Relaxed structures from a DFT study of rutile TiO2; (100) film strained 50% of the way to the lattice of RhO2

They can include metastable forms, forms that only their symmetry keeps from distorting, and reference structures, such as a clean host or a free molecule. Many lattices were held, and may come from another functional. Learned potentials proposed many of the starting structures, and made any amorphous part.

A crystal, started in the rutile structure (TiO2), relaxed in PBEsol while clamped as a (100) film:
{"group": "Pnn2", "cell": {"a": 4.53, "b": 4.586, "c": 3.009}, "sites": [["O", "4c", 0.1984, 0.3065, 0.5084], ["Ti", "2b", 0, 0.5, 0.9733]]}

A crystal, started in the rutile structure (TiO2), loosely relaxed in PBEsol while clamped as a (100) film:
{"group": "C2", "cell": {"a": 9.061, "b": 12.037, "c": 6.44, "beta": 134.7}, "sites": [["O", "4c", 0.0543, 0.3819, 0.8068], ["O", "4c", 0.0545, 0.1317, 0.8066], ["O", "4c", 0.0553, 0.6316, 0.8071], ["O", "4c", 0.0553, 0.8818, 0.8073], ["O", "4c", 0.2478, 0.7567, 0.6928], ["O", "4c", 0.2478, 0.0069, 0.6923], ["O", "4c", 0.2478, 0.5066, 0.6934], ["O", "4c", 0.2481, 0.2566, 0.6935], ["Ti", "4c", 0.2374, 0.2573, 0.9889], ["Ti", "4c", 0.241, 0.631, 0.4992], ["Ti", "4c", 0.2428, 0.8807, 0.4828], ["Ti", "4c", 0.2485, 0.0072, 0.9869]]}

A crystal, started in the rutile structure (TiO2), relaxed in r2SCAN+rVV10 while clamped as a (100) film:
{"group": "Pnn2", "cell": {"a": 4.528, "b": 4.567, "c": 3.018}, "sites": [["O", "4c", 0.1973, 0.3063, 0.5023], ["Ti", "2b", 0, 0.5, 0.9855]]}
